Relaxed surfaces of Mo2BC (Cmcm)

Miller indices refer to the conventional cell with roughly a = 3.1 Å, b = 17.3 Å, c = 3.0 Å. A slab's termination, or an adsorbate's site, needn't be the most stable one. Unless it was free, the lattice is the bulk crystal's, which may come from another functional.

A (010) slab (4 B, 4 C and 8 Mo atoms), relaxed in PBEsol:
16
Lattice="3.0474 0 0 0 3.0788 0 0 0 29.8968" pbc="T T F"
C 0.762 0 7.257
Mo 2.286 1.539 7.475
Mo 0.762 0 9.372
B 2.286 1.539 10.104
B 0.762 1.539 11.104
Mo 2.286 0 11.86
Mo 0.762 1.539 13.83
C 2.286 0 13.933
C 0.762 1.539 15.964
Mo 2.286 0 16.067
Mo 0.762 1.539 18.037
B 2.286 0 18.793
B 0.762 0 19.793
Mo 2.286 1.539 20.525
Mo 0.762 0 22.422
C 2.286 1.539 22.64

A (111) slab (10 B, 10 C and 20 Mo atoms), relaxed in PBEsol:
40
Lattice="4.3319 0 0 -1.0941 8.7418 0 0 0 24.1293" pbc="T T F"
B 3.842 0.185 7.356
Mo 1.643 0.923 7.527
C 1.651 2.946 7.486
Mo 3.812 2.977 7.814
C -0.502 5.039 7.763
B 1.654 7.745 8.039
Mo 1.663 4.926 8.051
Mo -0.534 7.03 8.201
B 0.599 8.625 9.427
Mo 3.83 0.633 9.58
Mo 1.674 2.529 9.779
C 3.836 2.738 9.79
C 1.678 4.679 10.032
Mo -0.488 4.881 10.084
Mo 1.683 6.783 10.301
B -0.486 7.498 10.369
B 2.774 8.358 11.597
Mo 1.695 0.343 11.675
Mo 3.858 2.302 11.917
C 1.692 2.42 11.934
C -0.465 4.444 12.195
Mo 1.7 4.561 12.212
Mo -0.468 6.521 12.454
B 1.691 7.247 12.532
Mo 3.876 0.081 13.828
B 0.619 8.107 13.761
Mo 1.715 1.983 14.046
C 3.881 2.185 14.098
C 1.723 4.126 14.339
Mo -0.447 4.335 14.351
Mo 1.729 6.23 14.549
B -0.467 6.98 14.702
Mo 0.667 8.575 15.929
Mo 3.895 1.938 16.078
B 2.811 7.86 16.09
Mo 1.747 3.886 16.315
C 1.729 1.825 16.366
C -0.424 3.918 16.643
Mo -0.416 5.941 16.602
B 1.717 6.679 16.773

A (101) slab (20 B, 20 C and 40 Mo atoms), relaxed in PBEsol:
80
Lattice="4.3319 0 0 0 17.349 0 0 0 24.3263" pbc="T T F"
C 2.732 3.287 7.148
C 0.566 5.387 7.148
B 0.536 0.524 7.357
Mo 2.734 1.284 7.434
Mo 0.568 7.39 7.434
B 2.702 8.15 7.357
Mo 0.568 3.352 7.466
Mo 2.734 5.323 7.466
B 3.796 9.236 8.177
C 1.611 11.952 8.228
C 3.777 14.072 8.228
B 1.63 16.788 8.177
Mo 1.65 9.923 8.425
Mo 3.816 16.1 8.425
Mo 3.779 12.032 8.533
Mo 1.613 13.991 8.533
B 2.684 0.482 9.448
B 0.518 8.193 9.448
Mo 0.549 1.249 9.508
Mo 2.708 3.145 9.472
C 0.546 3.365 9.456
C 2.712 5.309 9.456
Mo 0.542 5.53 9.472
Mo 2.715 7.425 9.508
B 1.602 9.194 10.517
Mo 3.764 9.911 10.539
C 3.766 12.028 10.53
C 1.6 13.995 10.53
Mo 1.598 16.113 10.539
B 3.768 16.829 10.517
Mo 1.598 11.835 10.553
Mo 3.764 14.188 10.553
B 0.51 0.491 11.631
Mo 2.684 1.223 11.618
Mo 0.522 3.2 11.622
C 2.69 3.316 11.626
C 0.524 5.358 11.626
Mo 2.688 5.475 11.622
Mo 0.518 7.452 11.618
B 2.676 8.183 11.631
B 3.755 9.166 12.696
Mo 1.582 9.897 12.708
Mo 3.744 11.874 12.704
C 1.576 11.991 12.7
C 3.742 14.033 12.7
Mo 1.578 14.149 12.704
Mo 3.748 16.126 12.708
B 1.589 16.858 12.696
B 2.664 0.52 13.809
Mo 0.501 1.236 13.788
Mo 2.667 3.161 13.773
C 0.5 3.354 13.797
C 2.666 5.321 13.797
Mo 0.502 5.514 13.773
Mo 2.667 7.438 13.788
B 0.498 8.155 13.809
Mo 3.716 9.923 14.819
Mo 1.55 16.1 14.819
B 1.582 9.156 14.879
Mo 1.558 11.819 14.855
C 3.719 12.04 14.871
C 1.554 13.984 14.871
Mo 3.724 14.204 14.855
B 3.748 16.867 14.879
Mo 0.486 3.358 15.794
Mo 2.652 5.317 15.794
Mo 2.615 1.249 15.901
Mo 0.449 7.425 15.901
B 0.47 0.561 16.149
C 2.655 3.277 16.098
C 0.489 5.397 16.098
B 2.636 8.113 16.149
Mo 1.532 9.959 16.893
Mo 3.698 12.026 16.86
Mo 1.532 13.997 16.86
Mo 3.698 16.065 16.893
B 3.729 9.199 16.969
B 1.563 16.825 16.969
C 1.534 11.962 17.178
C 3.7 14.061 17.178

A (131) slab (12 B, 12 C and 24 Mo atoms), relaxed in PBEsol with the first 19 atoms held:
48
Lattice="4.3319 0 0 1.0498 9.2629 0 0 0 26.4629" pbc="T T F"
C 3.862 2.544 11.023
Mo 1.696 2.642 11.06
B 2.768 6.495 11.347
Mo 4.934 7.205 11.612
Mo 3.862 4.484 11.75
B 1.696 5.194 12.016
Mo 2.768 9.047 12.302
C 4.934 9.145 12.339
C 1.719 1.785 13.052
Mo 3.885 1.883 13.088
B 4.956 5.736 13.375
Mo 2.79 6.445 13.641
Mo 1.719 3.725 13.778
B 3.885 4.434 14.044
Mo 4.956 8.287 14.33
C 2.79 8.385 14.367
C 3.907 1.025 15.08
Mo 1.741 1.123 15.116
B 2.813 4.976 15.403
B 2.75 8.015 7.374
Mo 4.873 8.72 7.723
Mo 3.78 6.046 7.839
B 1.651 6.769 7.87
C 3.845 1.427 8.095
Mo 1.668 1.373 8.425
C 1.688 3.362 8.839
Mo 3.853 3.235 9.083
B 4.919 7.23 9.33
Mo 1.698 5.22 9.696
Mo 2.726 7.941 9.651
B 3.849 5.922 9.989
Mo 3.875 0.503 10.286
C 1.707 0.672 10.285
Mo 4.971 5.685 15.647
Mo 3.925 2.971 15.749
B 1.719 3.679 16.043
Mo 2.818 7.488 16.309
C 4.985 7.672 16.416
C 1.778 0.227 17.114
Mo 3.957 0.544 17.289
B 0.656 4.215 17.647
Mo 2.85 4.906 17.612
Mo 1.771 2.272 17.669
B 3.932 2.864 18.054
Mo 4.991 6.878 18.241
C 2.829 6.727 18.525
Mo 2.825 8.664 18.914
C 4.986 8.714 19.142
